Relaxed surfaces of CoMnAl5 (Cmcm)

Miller indices refer to the conventional cell with roughly a = 7.6 Å, b = 13.2 Å, c = 7.7 Å. A slab's termination, or an adsorbate's site, needn't be the most stable one. Unless it was free, the lattice is the bulk crystal's, which may come from another functional.

A (001) slab (80 Al, 16 Co and 16 Mn atoms, net moment 0.6 μB), relaxed in r2SCAN:
112
Lattice="7.609 0 0 -0.0707 13.2307 0 0 0 29.9251" pbc="T T F"
Al 3.785 6.628 7.022
Al 0.11 2.161 7.803
Al 1.537 5.395 7.809
Al 5.973 5.493 7.813
Al 3.88 9.08 7.773
Al 5.42 12.043 7.836
Al 1.953 12.211 7.87
Al 5.254 3.041 8.897
Al 1.416 9.745 8.91
Al 2.315 3.034 9.034
Co 7.531 4.204 8.951
Mn 3.759 5.064 9.048
Al 7.569 7.241 9.043
Al 6.11 9.69 9.049
Co 3.658 11.042 8.968
Al 3.793 0.559 9.087
Mn 2.425 7.431 9.059
Mn 7.522 11.741 9.134
Mn 6.275 0.777 9.153
Co 5.184 7.45 9.159
Co 1.399 0.798 9.264
Al 1.455 5.288 10.567
Al 6.078 5.308 10.565
Al 3.786 9.263 10.591
Al 5.241 11.912 10.618
Al 0.006 2.599 10.663
Al 2.211 11.934 10.65
Al 3.775 6.62 11.04
Al 7.524 13.224 11.141
Al 6.047 7.929 11.437
Al 2.277 1.308 11.503
Al 5.34 1.28 11.536
Al 3.763 4.009 11.464
Al 1.5 7.905 11.481
Al 7.527 10.626 11.502
Mn 0.055 1.605 13.039
Co 3.791 2.233 13.025
Al 6.062 3.515 13.007
Al 1.553 3.561 12.995
Co 2.371 5.817 12.971
Mn 5.166 5.836 12.988
Al 0.001 6.19 12.976
Mn 3.816 8.206 12.993
Co 7.551 8.82 13.003
Al 2.217 10.126 13.002
Al 5.309 10.166 12.991
Mn 1.33 12.447 13.043
Co 6.118 12.41 13.04
Al 3.764 12.806 13.021
Al 5.342 1.29 14.523
Al 3.768 4.012 14.53
Al 1.495 7.907 14.508
Al 7.533 10.627 14.52
Al 2.273 1.311 14.576
Al 6.043 7.928 14.559
Al 3.771 6.616 14.948
Al 7.607 -0.001 14.977
Al 1.496 5.304 15.349
Al 0.001 2.603 15.395
Al 6.036 5.325 15.402
Al 3.774 9.219 15.405
Al 2.203 11.939 15.417
Al 5.264 11.918 15.367
Al 3.768 0.425 16.949
Mn 6.212 0.779 16.937
Al 2.216 3.054 16.93
Al 5.316 3.1 16.918
Co -0.022 4.382 16.901
Mn 3.714 5.01 16.886
Al 7.543 7.04 16.904
Mn 2.368 7.399 16.882
Co 5.189 7.436 16.885
Al 1.481 9.72 16.923
Al 5.998 9.68 16.934
Co 3.757 11.026 16.922
Mn 7.491 11.64 16.932
Co 1.398 0.799 16.954
Al 1.492 5.307 18.422
Al 6.038 5.335 18.39
Al 3.781 9.22 18.423
Al 2.198 11.941 18.444
Al 0.006 2.606 18.461
Al 5.26 11.917 18.488
Al 3.783 6.622 18.784
Al 7.532 13.226 18.885
Al 3.763 4.017 19.262
Al 1.487 7.912 19.275
Al 6.066 7.934 19.307
Al 7.521 10.583 19.335
Al 2.314 1.327 19.358
Al 5.3 1.307 19.36
Co 2.37 5.818 20.661
Mn 5.103 5.838 20.772
Al -0.023 6.056 20.838
Mn 3.785 8.105 20.792
Co 6.123 12.396 20.766
Mn 0.01 1.551 20.877
Al 1.454 3.582 20.891
Al 5.197 10.156 20.876
Mn 1.274 12.415 20.866
Al 3.739 12.605 20.883
Co 3.847 2.412 20.975
Al 6.124 3.574 21.028
Co 0.04 8.804 20.957
Al 2.283 10.101 21.016
Al 5.405 1.122 22.112
Al 2.232 1.22 22.117
Al 3.66 4.454 22.122
Al 1.745 7.635 22.055
Al 5.888 7.803 22.089
Al 7.428 10.766 22.152
Al 7.522 13.218 22.903

A (111) slab (120 Al, 24 Co and 24 Mn atoms, net moment 0.4 μB), relaxed in r2SCAN:
168
Lattice="10.9128 0 0 5.256 14.2916 0 0 0 29.4282" pbc="T T F"
Al 11.113 4.126 6.984
Al 3.987 2.672 7.324
Al 6.636 9.809 7.324
Mn 4.054 9.408 7.63
Mn 1.485 2.13 7.706
Co 2.355 4.583 8.007
Al 3.028 6.988 8.033
Al 5.663 14.096 8.017
Co 5.012 11.743 8.067
Al 7.127 3.247 8.217
Al 9.736 10.342 8.229
Al 5.996 0.082 8.28
Al 9.733 2.146 8.291
Al 8.557 7.254 8.278
Al 11.288 6.357 8.384
Al 12.357 9.262 8.386
Al 13.969 13.361 8.377
Al 4.771 4.818 8.748
Al 7.412 11.957 8.745
Al 3.265 0.431 8.752
Al 5.833 7.586 8.758
Al 9.158 4.757 9.031
Al 11.801 11.856 8.977
Co 6.975 5.547 9.237
Co 9.627 12.666 9.218
Mn 5.324 2.182 9.63
Mn 11.465 3.889 9.603
Mn 14.071 11.037 9.569
Al 2.951 2.968 9.712
Mn 7.917 9.324 9.67
Al 5.549 10.118 9.716
Co 9.794 0.485 10.057
Co 12.383 7.578 10.12
Al 1.071 1.264 10.365
Al 7.614 1.272 10.374
Al 2.63 5.557 10.375
Al 3.659 8.415 10.376
Al 10.227 8.431 10.401
Al 5.246 12.709 10.377
Al 7.036 3.924 10.937
Al 8.022 6.83 10.926
Al 9.663 11.071 10.941
Al 10.659 13.964 10.908
Al 9.751 2.833 11.092
Al 10.843 5.793 11.108
Al 12.375 9.976 11.103
Al 13.474 12.944 11.079
Al 5.402 6.237 11.164
Al 8.04 13.367 11.154
Mn 4.38 4.012 11.486
Mn 6.99 11.147 11.501
Co 3.344 1.369 11.556
Co 5.966 8.528 11.573
Al 4.266 10.621 11.944
Al 1.673 3.47 11.958
Al 5.728 1.984 12.155
Al 8.356 9.136 12.179
Al 9.804 0.47 12.416
Al 12.437 7.621 12.454
Co 8.107 2.589 12.839
Mn 9.725 7.139 12.892
Co 10.726 9.748 12.861
Mn 12.354 14.283 12.884
Al 8.683 4.91 13.125
Al 11.309 12.058 13.129
Al 1.704 1.076 13.262
Al 3.253 5.348 13.282
Al 4.319 8.227 13.265
Al 5.874 12.495 13.275
Al 4.422 0.059 13.432
Al 7.047 7.208 13.443
Al 6.045 4.287 13.462
Al 8.673 11.443 13.469
Al 3.831 2.69 13.878
Al 10.399 2.678 13.939
Al 6.458 9.837 13.894
Al 13.018 9.829 13.95
Al 11.491 5.573 14.032
Al 14.119 12.714 14.015
Co 1.653 3.493 14.313
Co 4.277 10.631 14.303
Mn 6.158 1.8 14.649
Al 8.54 0.957 14.704
Al 11.163 8.107 14.724
Mn 8.787 8.951 14.665
Mn 10.916 0.113 14.763
Mn 13.545 7.263 14.78
Co 7.138 5.571 15.115
Co 9.769 12.725 15.125
Al 8.212 3.491 15.397
Al 10.84 10.641 15.413
Al 9.304 6.386 15.49
Al 7.588 13.519 15.535
Al 11.941 13.527 15.478
Al 4.959 6.374 15.55
Al 1.743 1.856 15.985
Al 2.746 4.777 15.967
Al 4.369 9.005 15.996
Al 5.374 11.913 15.959
Al 5.537 3.716 16.146
Al 4.471 0.837 16.164
Al 7.086 7.988 16.166
Al 8.173 10.861 16.153
Al 11.02 4.154 16.303
Al 13.65 11.297 16.299
Mn 9.978 1.925 16.537
Mn 12.605 9.072 16.545
Co 11.596 6.475 16.59
Co 14.233 13.607 16.567
Al 7.266 1.443 16.974
Al 9.899 8.594 17.012
Al 5.691 14.219 17.249
Al 3.062 7.08 17.273
Al 7.118 5.594 17.47
Al 9.78 12.734 17.484
Co 2.824 0.536 17.855
Mn 4.41 5.052 17.942
Co 5.446 7.695 17.872
Mn 7.056 12.208 17.927
Al 3.388 2.827 18.264
Al 8.86 3.271 18.32
Al 9.952 6.231 18.337
Al 6.007 9.988 18.274
Al 11.485 10.412 18.349
Al 12.584 13.379 18.325
Al 11.681 2.234 18.503
Al 12.667 5.14 18.491
Al 14.301 9.391 18.521
Al 15.296 12.284 18.487
Al 9.476 0.633 19.027
Al 5.131 0.649 19.053
Al 6.16 3.507 19.053
Al 7.719 7.8 19.063
Al 12.089 7.792 19.054
Al 8.801 10.646 19.051
Co 7.32 1.485 19.308
Co 9.909 8.578 19.371
Al 5.839 6.095 19.717
Al 8.497 13.238 19.712
Mn 8.238 5.175 19.826
Mn 3.467 6.882 19.798
Mn 6.13 14.032 19.759
Mn 10.888 12.319 19.859
Co 1.815 3.517 20.191
Co 4.419 10.69 20.21
Al 10.545 4.307 20.397
Al 13.158 11.5 20.452
Al 2.957 1.478 20.67
Al 4.019 4.246 20.68
Al 5.525 8.633 20.676
Al 6.635 11.399 20.683
Al 8.415 2.707 21.044
Al 12.602 14.093 21.042
Al 11.146 1.81 21.15
Al 9.97 6.918 21.137
Al 13.707 8.982 21.148
Al 10.99 9.995 21.051
Al 12.576 5.817 21.212
Al 15.223 13.013 21.199
Al 5.762 2.076 21.395
Co 6.435 4.481 21.421
Al 8.384 9.26 21.411
Co 9.035 11.613 21.362
Mn 7.306 6.934 21.722
Mn 9.992 13.947 21.798
Al 4.804 6.392 22.104
Al 7.41 13.546 22.105
Al 8.59 4.938 22.445

A (130) slab (80 Al, 16 Co and 16 Mn atoms, net moment 5 μB), relaxed in r2SCAN:
112
Lattice="7.8226 0 0 0 13.2309 0 0 0 30.5055" pbc="T T F"
Mn 5.867 7.168 7.181
Co 1.956 6.022 7.598
Al 1.956 3.746 8.133
Al 4.186 5.301 8.104
Al 7.548 5.301 8.104
Al 0.395 7.955 8.069
Al 3.516 7.955 8.069
Al 5.867 9.503 8.166
Al 0.039 13.229 9.325
Al 3.872 13.229 9.325
Al 4.309 2.714 9.361
Al 7.425 2.714 9.361
Al 0.417 10.556 9.387
Al 3.495 10.556 9.387
Mn 1.956 1.635 9.49
Co 5.867 4.484 9.527
Mn 5.867 11.643 9.505
Co 1.956 8.803 9.632
Al 5.867 7.054 9.709
Al 1.956 6.258 9.769
Mn 5.867 0.827 10.776
Co 1.956 12.515 10.87
Al 1.956 3.606 11.125
Al 5.867 9.689 11.129
Al 4.365 5.37 11.166
Al 7.369 5.37 11.166
Al 0.355 7.975 11.155
Al 3.556 7.975 11.155
Al 0.424 1.344 11.709
Al 3.487 1.344 11.709
Al 5.867 3.158 11.731
Al 1.956 10.244 11.697
Al 4.298 11.985 11.689
Al 7.436 11.985 11.689
Mn 1.956 5.897 12.128
Co 5.867 7.443 12.111
Co 5.867 11.121 13.238
Al 1.956 12.878 13.233
Al 5.867 0.471 13.282
Co 1.956 2.245 13.296
Mn 1.956 8.302 13.299
Al 0.427 4.049 13.408
Al 3.485 4.049 13.408
Mn 5.867 5.098 13.439
Al 0.011 6.683 13.449
Al 3.9 6.683 13.449
Al 4.372 9.296 13.389
Al 7.362 9.296 13.389
Al 0.377 1.391 14.804
Al 3.534 1.391 14.804
Co 1.956 5.875 14.833
Mn 5.867 7.425 14.826
Al 1.956 10.23 14.833
Al 4.364 11.986 14.824
Al 7.37 11.986 14.824
Al 5.867 3.13 14.898
Al 1.956 3.628 15.608
Co 5.867 0.883 15.673
Al 4.288 5.367 15.702
Al 7.446 5.367 15.702
Al 0.453 8.002 15.681
Al 3.458 8.002 15.681
Al 5.867 9.759 15.673
Mn 1.956 12.564 15.68
Al 3.922 0.075 17.056
Al 7.811 0.075 17.056
Mn 1.956 1.66 17.067
Al 4.338 2.709 17.097
Al 7.396 2.709 17.097
Al 0.461 10.692 17.117
Al 3.451 10.692 17.117
Co 5.867 4.512 17.209
Al 1.956 6.287 17.224
Mn 5.867 11.686 17.207
Al 5.867 7.111 17.272
Co 1.956 8.868 17.268
Mn 5.867 0.86 18.378
Co 1.956 12.545 18.394
Al 1.956 3.6 18.775
Al 4.336 5.414 18.797
Al 7.398 5.414 18.797
Al 0.387 8.004 18.817
Al 3.525 8.004 18.817
Al 5.867 9.744 18.808
Al 0.454 1.388 19.339
Al 3.458 1.388 19.339
Al 5.867 3.152 19.381
Al 1.956 10.3 19.377
Al 4.266 12.014 19.351
Al 7.467 12.014 19.351
Co 5.867 7.473 19.635
Mn 1.956 5.931 19.729
Al 5.867 0.499 20.737
Al 1.956 12.935 20.797
Co 5.867 11.186 20.874
Co 1.956 2.274 20.978
Mn 5.867 5.123 21.015
Mn 1.956 8.346 21.001
Al 0.398 4.044 21.144
Al 3.513 4.044 21.144
Al 4.328 9.433 21.118
Al 7.406 9.433 21.118
Al 3.95 6.76 21.18
Al 7.784 6.76 21.18
Al 1.956 10.486 22.34
Al 0.274 1.457 22.402
Al 3.637 1.457 22.402
Al 5.867 3.012 22.373
Al 4.307 12.034 22.437
Al 7.427 12.034 22.437
Co 5.867 0.736 22.908
Mn 1.956 12.82 23.324

A (221) slab (160 Al, 32 Co and 32 Mn atoms), relaxed in r2SCAN with the first 82 atoms held:
224
Lattice="15.2275 0 0 -3.7667 16.9846 0 0 0 26.7741" pbc="T T F"
Al 1.591 3.445 11.404
Al 9.205 3.445 11.404
Al 6.109 3.489 11.361
Al 13.723 3.489 11.361
Al 0.091 0.933 11.486
Al 7.704 0.933 11.486
Co 0.076 5.224 11.591
Co 7.69 5.224 11.591
Mn 5.263 1.061 11.786
Mn 12.877 1.061 11.786
Co 2.456 1.091 11.858
Co 10.069 1.091 11.858
Co 1.472 13.835 11.871
Co 9.085 13.835 11.871
Mn -1.336 13.865 11.943
Mn 6.278 13.865 11.943
Al 0.08 15.955 11.865
Al 7.694 15.955 11.865
Co 3.851 9.702 12.138
Co 11.465 9.702 12.138
Al 3.837 13.992 12.244
Al 11.45 13.992 12.244
Al 2.336 11.481 12.325
Al 9.95 11.481 12.325
Al -2.182 11.437 12.368
Al 5.432 11.437 12.368
Al 0.073 7.316 12.683
Al 7.687 7.316 12.683
Mn 0.111 9.93 12.678
Mn 7.725 9.93 12.678
Al 5.399 5.747 12.829
Al 13.013 5.747 12.829
Al 2.31 5.754 12.846
Al 9.924 5.754 12.846
Al 3.854 3.171 12.922
Al 11.468 3.171 12.922
Al 2.342 16.048 13.231
Al 9.956 16.048 13.231
Al -2.175 16.109 13.23
Al 5.438 16.109 13.23
Al 0.08 12.352 13.387
Al 7.694 12.352 13.387
Al 2.336 8.595 13.544
Al 9.95 8.595 13.544
Al 5.432 8.657 13.543
Al 13.045 8.657 13.543
Al 1.617 1.966 13.929
Al 6.142 1.973 13.945
Al 9.231 1.966 13.929
Al 13.756 1.973 13.945
Al 0.073 4.549 13.852
Al 7.687 4.549 13.852
Al 3.854 0.404 14.091
Al 11.468 0.404 14.091
Mn 0.049 14.775 14.096
Mn 7.663 14.775 14.096
Al -2.175 13.224 14.449
Al 5.438 13.224 14.449
Al 2.342 13.268 14.406
Al 9.956 13.268 14.406
Al 3.938 10.712 14.53
Al 11.551 10.712 14.53
Co 3.923 15.003 14.636
Co 11.537 15.003 14.636
Mn 1.496 10.84 14.831
Mn 9.11 10.84 14.831
Co 1.472 6.629 14.916
Co 9.085 6.629 14.916
Al 0.08 8.75 14.909
Al 7.694 8.75 14.909
Co -1.311 10.87 14.903
Co 6.303 10.87 14.903
Mn -1.336 6.66 14.988
Mn 6.278 6.66 14.988
Co 3.851 2.496 15.183
Co 11.465 2.496 15.183
Al 3.837 6.787 15.289
Al 11.45 6.787 15.289
Al 5.432 4.231 15.413
Al 13.045 4.231 15.413
Al 2.336 4.275 15.37
Al 9.95 4.275 15.37
Al 1.566 13.72 7.224
Al 9.179 13.72 7.224
Al -1.424 13.559 7.275
Al 6.19 13.559 7.275
Al 3.869 2.101 7.772
Al 11.482 2.101 7.772
Al 1.768 16.349 7.83
Al 9.382 16.349 7.83
Mn 3.855 12.162 7.883
Mn 11.469 12.162 7.883
Al -1.597 16.298 7.898
Al 6.017 16.298 7.898
Al 3.899 14.698 8.141
Al 11.513 14.698 8.141
Al 1.601 10.536 8.283
Al 9.215 10.536 8.283
Al -1.357 10.685 8.251
Al 6.256 10.685 8.251
Co 0.184 12.403 8.528
Co 7.798 12.403 8.528
Al 3.824 6.277 8.563
Al 11.438 6.277 8.563
Al 0.132 8.246 8.585
Al 7.745 8.246 8.585
Mn 5.174 8.407 8.673
Mn 12.788 8.407 8.673
Mn 2.525 4.086 8.775
Mn 10.139 4.086 8.775
Co 5.069 4.076 9.027
Co 12.683 4.076 9.027
Co 2.489 8.367 9.005
Co 10.102 8.367 9.005
Co 3.852 16.851 9.056
Co 11.466 16.851 9.056
Al 1.528 1.664 9.194
Al 6.161 1.739 9.182
Al 9.142 1.664 9.194
Al 13.775 1.739 9.182
Al -0.036 4.15 9.153
Al 7.578 4.15 9.153
Mn 3.893 0.141 9.609
Mn 11.506 0.141 9.609
Al 0.077 14.509 9.614
Al 7.691 14.509 9.614
Al 3.843 10.374 9.816
Al 11.457 10.374 9.816
Al -2.182 12.894 9.798
Al 2.308 12.906 9.798
Al 5.431 12.894 9.798
Al 9.922 12.906 9.798
Al 1.558 6.305 10.02
Al 6.123 6.269 10.023
Al 9.172 6.305 10.02
Al 13.736 6.269 10.023
Al 3.816 2.513 10.378
Al 11.43 2.513 10.378
Al -2.203 15.837 10.507
Al 2.356 15.766 10.501
Al 5.411 15.837 10.507
Al 9.969 15.766 10.501
Al 0.078 11.747 10.794
Al 7.691 11.747 10.794
Al -1.475 9.204 10.922
Al 1.604 9.177 10.937
Al 6.138 9.204 10.922
Al 9.218 9.177 10.937
Mn 3.837 4.991 10.999
Mn 11.451 4.991 10.999
Al 3.845 7.592 11.004
Al 11.458 7.592 11.004
Al 0.082 0.133 15.759
Al 7.696 0.133 15.759
Mn 0.092 2.731 15.771
Mn 7.705 2.731 15.771
Al 1.629 15.505 15.839
Al 9.243 15.505 15.839
Al -1.465 15.512 15.856
Al 6.148 15.512 15.856
Al 0.09 12.963 15.974
Al 7.704 12.963 15.974
Al 2.371 8.86 16.27
Al 5.426 8.941 16.277
Al 9.984 8.86 16.27
Al 13.039 8.941 16.277
Al 0.114 5.205 16.393
Al 7.728 5.205 16.393
Al 5.415 1.477 16.738
Al 13.029 1.477 16.738
Al 2.353 1.425 16.752
Al 9.967 1.425 16.752
Al 3.929 14.281 16.913
Al 11.543 14.281 16.913
Al -2.122 11.795 16.975
Al 2.351 11.813 16.986
Al 5.492 11.795 16.975
Al 9.965 11.813 16.986
Mn 0.049 7.574 17.169
Mn 7.663 7.574 17.169
Al 0.101 10.186 17.162
Al 7.714 10.186 17.162
Al 3.96 3.575 17.627
Al 11.574 3.575 17.627
Al 2.414 6.038 17.581
Al 5.393 5.974 17.602
Al 10.028 6.038 17.581
Al 13.006 5.974 17.602
Co 6.476 3.653 17.745
Co 14.09 3.653 17.745
Co 3.94 7.842 17.716
Co 11.554 7.842 17.716
Co -2.357 16.308 17.864
Co 5.257 16.308 17.864
Mn 1.398 3.627 17.987
Mn 9.012 3.627 17.987
Mn 2.54 16.372 17.999
Mn 10.154 16.372 17.999
Al 0.091 1.456 18.2
Al 7.704 1.456 18.2
Co 0.131 12.301 18.234
Co 7.744 12.301 18.234
Al 0.018 16.448 18.161
Al 7.632 16.448 18.161
Al -1.405 14.052 18.534
Al 6.209 14.052 18.534
Al 3.928 9.985 18.643
Al 11.541 9.985 18.643
Al 1.611 14.07 18.605
Al 9.225 14.07 18.605
Al -1.575 8.355 18.948
Al 1.801 8.353 18.896
Al 6.039 8.355 18.948
Al 9.415 8.353 18.896
Mn 3.932 12.479 18.853
Mn 11.546 12.479 18.853
Al 0.077 5.611 19.009
Al 7.691 5.611 19.009
Al -1.36 11.048 19.52
Al 1.604 11.049 19.523
Al 6.253 11.048 19.52
Al 9.217 11.049 19.523
Al 3.969 14.996 19.521
Al 11.583 14.996 19.521

A (001) slab (80 Al, 16 Co and 16 Mn atoms), relaxed in r2SCAN with the first 48 atoms held:
112
Lattice="7.609 0 0 -0.0707 13.2307 0 0 0 29.5358" pbc="T T F"
Al 2.261 1.308 11.441
Al 6.03 7.923 11.441
Al 5.346 1.297 11.505
Al 3.774 4.009 11.498
Al 1.506 7.913 11.505
Al 7.544 10.624 11.498
Mn 0.057 1.597 13.007
Co 3.763 2.196 13.007
Al 6.065 3.521 13.007
Al 1.549 3.557 13.007
Co 2.369 5.812 13.007
Mn 5.172 5.852 13.007
Al 0.001 6.196 13.007
Mn 3.826 8.213 13.007
Co 7.532 8.812 13.007
Al 2.225 10.137 13.007
Al 5.318 10.172 13.007
Co 6.138 12.427 13.007
Mn 1.332 12.468 13.007
Al 3.77 12.812 13.007
Al 5.346 1.297 14.509
Al 3.774 4.009 14.516
Al 1.506 7.913 14.509
Al 7.544 10.624 14.516
Al 2.261 1.308 14.573
Al 6.03 7.923 14.573
Al 0 0 14.963
Al 3.769 6.615 14.963
Al -0.005 2.607 15.409
Al 1.508 5.308 15.352
Al 6.033 5.318 15.416
Al 3.764 9.222 15.409
Al 2.193 11.933 15.416
Al 5.277 11.923 15.352
Al 3.769 0.419 16.918
Co 1.4 0.803 16.918
Mn 6.207 0.763 16.918
Al 2.22 3.058 16.918
Al 5.313 3.094 16.918
Co 0.006 4.419 16.918
Mn 3.712 5.018 16.918
Al 7.538 7.034 16.918
Mn 2.367 7.378 16.918
Co 5.169 7.419 16.918
Al 1.474 9.709 16.918
Al 5.989 9.674 16.918
Co 3.775 11.034 16.918
Mn 7.481 11.633 16.918
Al 3.749 6.602 6.99
Al 7.519 13.217 6.99
Al 0.108 2.418 7.745
Al 3.877 9.034 7.745
Al 1.565 5.37 7.802
Al 5.924 5.496 7.8
Al 5.334 11.986 7.802
Al 2.084 12.111 7.8
Al 5.251 3.081 8.975
Co 7.509 4.33 8.997
Al 1.411 9.696 8.975
Co 3.67 10.945 8.997
Al 3.791 0.559 9.061
Mn 6.273 0.8 9.082
Al 2.324 3.046 9.061
Mn 3.756 5.08 9.08
Al 7.56 7.174 9.061
Mn 2.433 7.415 9.082
Al 6.093 9.662 9.061
Mn 7.525 11.695 9.08
Co 1.39 0.809 9.174
Co 5.159 7.424 9.174
Al 0.013 2.624 10.628
Al 1.467 5.291 10.607
Al 6.059 5.323 10.611
Al 3.782 9.239 10.628
Al 2.219 11.939 10.611
Al 5.236 11.906 10.607
Al 7.603 0.001 11.084
Al 3.763 6.616 11.084
Al 0.011 2.607 18.437
Al 6.039 5.33 18.418
Al 3.78 9.222 18.437
Al 2.199 11.945 18.418
Al 1.496 5.305 18.473
Al 5.265 11.921 18.473
Al 0.01 0.004 18.839
Al 3.78 6.619 18.839
Al 2.302 1.319 19.346
Al 5.312 1.316 19.322
Al 3.768 3.988 19.307
Al 1.472 7.931 19.322
Al 6.071 7.934 19.346
Al 7.537 10.603 19.307
Co 2.368 5.812 20.707
Co 6.137 12.427 20.707
Mn 0.016 1.502 20.835
Mn 5.109 5.828 20.814
Mn 3.785 8.117 20.835
Mn 1.269 12.443 20.814
Al 1.443 3.564 20.907
Al -0.025 6.028 20.88
Al 5.212 10.179 20.907
Al 3.745 12.643 20.88
Co 3.853 2.3 20.988
Co 0.013 8.915 20.988
Al 6.128 3.534 21.083
Al 2.288 10.149 21.083
Al 5.534 1.055 22.062
Al 2.155 1.182 22.108
Al 3.668 4.365 22.105
Al 1.694 7.67 22.062
Al 5.924 7.798 22.108
Al 7.437 10.98 22.105

A (152) slab (120 Al, 24 Co and 24 Mn atoms, net moment 0.9 μB), relaxed in r2SCAN:
168
Lattice="10.9128 0 0 0.2527 17.1801 0 0 0 27.6506" pbc="T T F"
Al 4.188 7.957 7.447
Al 6.97 9.135 7.393
Mn 8.454 0.188 7.689
Al 8.186 13.035 8.018
Al 0.341 4.396 8.279
Al 2.006 6.679 8.334
Al 0.281 17.107 8.344
Al 4.094 1.541 8.368
Al 8.584 5.249 8.41
Al 6.417 6.756 8.423
Al 10.873 8.515 8.38
Mn 1.456 2.028 8.457
Co 6.829 11.197 8.461
Al 5.545 13.242 8.543
Mn 9.654 15.047 8.546
Al 5.781 4.107 8.566
Co 2.372 9.279 8.564
Al 4.65 10.42 8.595
Al 7.019 15.536 8.649
Al 9.052 10.445 8.72
Al 2.46 11.968 8.739
Co 4.262 6.023 8.915
Co 8.544 7.775 8.923
Al 10.76 12.842 8.97
Al 9.687 2.241 9.108
Al 3.117 3.983 9.123
Mn 2.671 16.839 9.194
Al 6.804 1.245 9.294
Mn 0.519 10.614 9.827
Al 10.679 6.4 9.985
Al 7.001 9.17 10.023
Al 4.187 8.061 10.1
Al 3.296 14.571 10.224
Co 9.656 4.312 10.32
Al 0.651 15.346 10.356
Al 9.378 17.034 10.413
Co 5.159 2.603 10.51
Al 5 17.056 10.463
Mn 1.474 8.235 10.601
Al 7.066 11.904 10.584
Mn 4.391 12.35 10.616
Al 2.799 1.74 10.664
Al 2.922 10.311 10.713
Al 8.69 14.269 10.709
Al 0.907 3.574 10.849
Al 7.469 3.632 10.825
Al 8.078 6.394 10.781
Co 0.453 0.87 10.884
Al 5.282 5.321 10.902
Al 9.745 8.8 10.856
Co 7.207 16.32 10.928
Al 2.586 6.011 10.966
Al 1.7 12.56 11.33
Al 6.027 14.312 11.325
Mn 5.264 9.971 11.51
Al 9.76 11.547 11.478
Al 9.685 2.254 11.899
Mn 3.239 3.829 11.982
Al 6.886 1.223 12.054
Al 2.757 16.689 12.077
Al 5.904 7.755 12.443
Co 1.652 14.646 12.425
Al 9.732 4.993 12.562
Al 3.203 8.493 12.603
Al 1.053 10.173 12.562
Al 7.628 10.252 12.625
Co 8.097 12.913 12.619
Al 0.44 7.417 12.717
Mn 4.172 1.39 12.755
Al 5.624 3.462 12.772
Mn 7.028 5.541 12.819
Al 5.698 12.096 12.794
Al 11.026 16.671 12.757
Al 3.822 13.943 12.947
Al 1.508 1.928 12.97
Co 3.349 11.201 13.014
Al 10.397 13.966 13.01
Al 8.199 15.652 12.982
Co 9.799 9.494 13.129
Al 5.534 16.373 13.117
Al 4.328 5.699 13.438
Al 8.737 7.413 13.424
Mn 8.005 3.105 13.513
Al 1.525 4.674 13.582
Al 1.708 12.614 14.069
Mn 6.14 14.183 14.137
Al 5.408 9.875 14.226
Al 9.817 11.589 14.213
Al 8.611 0.915 14.534
Co 4.346 7.795 14.522
Al 3.748 3.322 14.641
Co 10.796 6.087 14.637
Al 5.946 1.636 14.669
Al 10.323 3.345 14.704
Al 1.725 15.361 14.681
Mn 7.117 11.748 14.832
Al 3.119 0.617 14.893
Al 8.447 5.193 14.856
Al 2.792 9.872 14.934
Al 8.521 13.826 14.879
Mn 9.973 15.898 14.896
Co 6.048 4.375 15.031
Al 6.517 7.037 15.025
Al 10.942 8.796 15.048
Al 2.179 7.115 15.088
Al 4.413 12.295 15.089
Co 1.58 2.642 15.225
Al 8.241 9.533 15.208
Al 0.475 0.599 15.573
Al 7.259 16.065 15.597
Mn 10.906 13.459 15.668
Al 4.46 15.034 15.751
Mn 8.881 7.317 16.141
Al 4.385 5.741 16.172
Al 8.118 2.977 16.325
Al 1.532 4.728 16.321
Co 6.938 0.968 16.723
Al 0.647 11.277 16.685
Al 8.863 11.968 16.749
Al 4.4 8.488 16.795
Al 2.325 13.715 16.801
Al 6.676 13.657 16.826
Co 2.779 16.418 16.767
Al 5.454 3.019 16.941
Al 0.31 6.977 16.938
Al 6.067 10.894 16.87
Mn 9.754 4.939 17.035
Mn 1.758 9.054 17.049
Al 0.433 15.548 16.986
Al 7.079 5.384 17.067
Co 8.986 14.686 17.14
Al 9.144 0.232 17.188
Al 4.767 0.255 17.237
Al 2.581 1.942 17.294
Co 4.489 12.977 17.331
Al 10.849 2.717 17.427
Al 7.144 8.118 17.628
Al 9.958 9.227 17.551
Al 3.466 10.889 17.665
Mn 2.713 6.675 17.824
Al 7.341 16.043 18.357
Mn 0.562 0.449 18.456
Al 11.028 13.306 18.528
Al 4.458 15.047 18.542
Al 3.385 4.446 18.681
Co 5.601 9.513 18.727
Co 9.883 11.265 18.736
Al 0.772 5.32 18.912
Al 5.093 6.844 18.93
Al 7.126 1.752 19.002
Mn 4.491 2.242 19.105
Al 8.6 4.047 19.108
Al 9.495 6.868 19.055
Co 0.861 8.009 19.087
Al 8.364 13.181 19.084
Co 7.316 6.092 19.189
Al 7.728 10.532 19.228
Al 5.561 12.039 19.24
Mn 1.777 15.26 19.193
Al 2.951 0.182 19.307
Al 3.272 8.773 19.27
Al 1.226 10.61 19.317
Al 10.051 15.747 19.283
Al 2.892 12.893 19.372
Al 5.959 4.253 19.632
Mn 5.691 17.1 19.962
Al 9.957 9.331 20.204
Al 7.174 8.154 20.257
